Relaxed surfaces of HfSi2 (Cmcm)

Miller indices refer to the conventional cell with roughly a = 3.7 Å, b = 14.6 Å, c = 3.6 Å. A slab's termination, or an adsorbate's site, needn't be the most stable one. Unless it was free, the lattice is the bulk crystal's, which may come from another functional.

A (131) slab (10 Hf and 20 Si atoms), relaxed in r2SCAN:
30
Lattice="5.1587 0 0 1.2798 8.2639 0 0 0 24.5304" pbc="T T F"
Si 3.246 6.197 7.274
Si 0.618 1.086 7.697
Si 3.248 1.071 7.7
Hf 4.463 3.614 7.709
Si 1.875 4.343 7.657
Hf 5.804 6.878 7.925
Si 5.825 4.952 9.731
Hf 1.944 2.421 9.808
Si 1.932 8.183 9.959
Si 4.524 8.186 9.959
Hf 3.215 5.696 10.092
Si 4.52 3.031 10.228
Hf 4.546 1.17 12.142
Si 3.228 3.827 12.074
Si 1.959 6.959 12.256
Si 4.519 6.965 12.274
Hf 5.811 4.489 12.388
Si 1.97 1.833 12.457
Si 0.679 2.628 14.302
Hf 3.263 8.227 14.439
Si 1.954 5.738 14.571
Si 4.546 5.74 14.572
Hf 3.255 3.239 14.722
Si 4.532 0.708 14.799
Hf 5.832 7.045 16.605
Hf 0.736 2.046 16.821
Si 1.95 4.588 16.83
Si 4.581 4.573 16.833
Si 3.324 1.317 16.873
Si 3.233 7.726 17.256

A (101) slab (16 Hf and 32 Si atoms), relaxed in r2SCAN:
48
Lattice="5.1587 0 0 0 14.6046 0 0 0 24.0276" pbc="T T F"
Si 0.664 0.659 7.352
Si 3.243 6.643 7.352
Hf 3.245 1.452 7.669
Hf 0.665 5.85 7.669
Si 0.631 10.889 7.726
Si 3.211 11.018 7.726
Si 4.579 8.235 8.472
Si 2 13.671 8.472
Si 1.945 3.643 8.7
Si 4.524 3.659 8.7
Hf 1.999 8.833 8.806
Hf 4.578 13.074 8.806
Si 3.183 0.659 10.105
Hf 0.635 1.494 10.06
Hf 3.215 5.808 10.06
Si 0.604 6.644 10.105
Si 0.656 10.95 10.166
Si 3.236 10.957 10.166
Si 1.931 3.652 11.274
Si 4.51 3.65 11.274
Si 1.943 8.106 11.382
Hf 4.502 8.839 11.353
Hf 1.922 13.068 11.353
Si 4.522 13.801 11.382
Si 0.623 0.803 12.645
Si 3.203 6.499 12.645
Hf 3.223 1.537 12.675
Hf 0.644 5.766 12.675
Si 0.635 10.954 12.754
Si 3.215 10.952 12.754
Si 1.91 3.648 13.862
Si 4.489 3.654 13.862
Si 4.541 7.961 13.922
Si 1.962 13.946 13.922
Hf 1.931 8.797 13.968
Hf 4.51 13.11 13.968
Hf 0.567 1.531 15.222
Hf 3.147 5.771 15.222
Si 0.622 10.945 15.328
Si 3.201 10.961 15.328
Si 3.146 0.933 15.555
Si 0.566 6.369 15.555
Si 1.935 3.587 16.302
Si 4.514 3.716 16.302
Hf 4.48 8.755 16.358
Hf 1.901 13.152 16.358
Si 1.902 7.961 16.676
Si 4.482 13.945 16.676

A (261) slab (16 Hf and 32 Si atoms), relaxed in r2SCAN:
48
Lattice="8.1503 0 0 -2.4551 8.7926 0 0 0 25.1727" pbc="T T F"
Si -0.638 8.735 7.517
Si 0.856 3.552 7.659
Si 2.563 5.145 7.743
Hf 0.088 6.2 7.837
Hf 3.128 2.267 8.108
Si 1.666 8.381 8.232
Si 5.667 2.409 8.816
Si 4.068 7.935 8.816
Si -0.852 4.109 9.134
Hf 4.881 5.282 9.123
Hf 0.03 1.39 9.352
Si -1.63 7.527 9.48
Si 0.825 7.062 10.253
Hf 1.639 4.398 10.361
Si 2.435 1.486 10.471
Si 4.087 3.208 10.548
Hf 4.921 0.49 10.75
Si 3.289 6.623 10.887
Si 5.708 6.148 11.583
Hf 6.501 3.46 11.692
Si 7.35 0.643 11.8
Si 0.816 2.395 11.967
Hf -0.806 8.341 12.12
Si 0.014 5.672 12.259
Si 2.457 5.246 12.914
Hf 3.278 2.578 13.053
Si 1.656 8.523 13.206
Si 5.727 1.483 13.372
Hf 4.121 7.459 13.481
Si 4.914 4.77 13.59
Si -0.818 4.296 14.286
Hf 0.005 1.636 14.422
Si -1.615 7.71 14.624
Si 2.492 0.64 14.702
Hf 0.833 6.521 14.811
Si 1.647 3.856 14.92
Si 4.101 3.391 15.693
Hf 4.897 0.736 15.82
Si 3.323 6.81 16.039
Hf 5.741 5.637 16.05
Si 6.554 2.984 16.357
Si 4.955 8.509 16.357
Si 0.806 2.538 16.94
Hf -0.656 8.651 17.064
Hf 2.384 4.719 17.335
Si -0.091 5.773 17.429
Si 1.616 7.367 17.514
Si 3.11 2.184 17.655

A (111) slab (10 Hf and 20 Si atoms), relaxed in r2SCAN:
30
Lattice="5.1587 0 0 -1.293 7.4153 0 0 0 26.9675" pbc="T T F"
Si 1.924 5.949 7.523
Hf -0.67 5.107 7.707
Si 0.633 2.761 8.434
Si 3.207 2.768 8.423
Si 0.591 7.312 8.88
Hf 4.47 0.473 9.317
Hf 1.945 4.702 10.052
Si -0.598 5.502 10.22
Si 0.633 2.381 10.925
Si 3.244 2.383 10.92
Si 3.222 6.707 11.71
Hf 1.954 0.072 11.794
Hf -0.641 4.232 12.613
Si 1.946 4.956 12.726
Si 0.678 1.92 13.486
Si 3.241 1.907 13.481
Si 0.68 6.286 14.241
Hf 3.266 7.01 14.354
Hf 1.964 3.754 15.173
Si -0.597 4.535 15.257
Si 0.675 1.443 16.048
Si 3.286 1.445 16.043
Si 3.223 5.74 16.747
Hf 0.68 6.54 16.916
Hf -0.551 3.353 17.65
Si 2.034 3.93 18.088
Si 0.712 1.059 18.544
Si 3.285 1.065 18.534
Hf 3.295 6.134 19.26
Si 0.701 5.293 19.445

A (170) slab (12 Hf and 24 Si atoms), relaxed in r2SCAN:
36
Lattice="3.6431 0 0 0 14.722 0 0 0 24.9981" pbc="T T F"
Si 2.732 9.63 7.685
Hf 0.911 13.97 7.725
Si 2.732 1.076 7.785
Si 0.911 4.993 8.021
Si 0.911 11.216 8.252
Hf 2.732 7.011 8.494
Hf 0.911 2.317 9.284
Si 2.732 4.356 9.381
Si 2.732 12.906 9.413
Si 0.911 8.386 9.77
Hf 2.732 10.283 10.314
Si 0.911 14.456 10.328
Hf 0.911 5.552 11.077
Si 2.732 1.361 11.196
Si 2.732 7.535 11.193
Si 0.911 11.521 11.843
Si 0.911 2.935 12.052
Hf 2.732 13.48 12.195
Hf 0.911 8.721 12.803
Si 2.732 4.543 12.946
Si 2.732 10.679 13.155
Si 0.911 6.117 13.802
Si 0.911 14.665 13.805
Hf 2.732 1.926 13.921
Si 2.732 7.744 14.67
Hf 0.911 11.917 14.684
Si 2.732 13.814 15.228
Si 0.911 3.122 15.617
Si 0.911 9.294 15.585
Hf 2.732 5.161 15.714
Hf 0.911 0.467 16.504
Si 2.732 10.984 16.746
Si 2.732 2.485 16.977
Si 0.911 6.402 17.213
Hf 2.732 8.23 17.273
Si 0.911 12.57 17.313
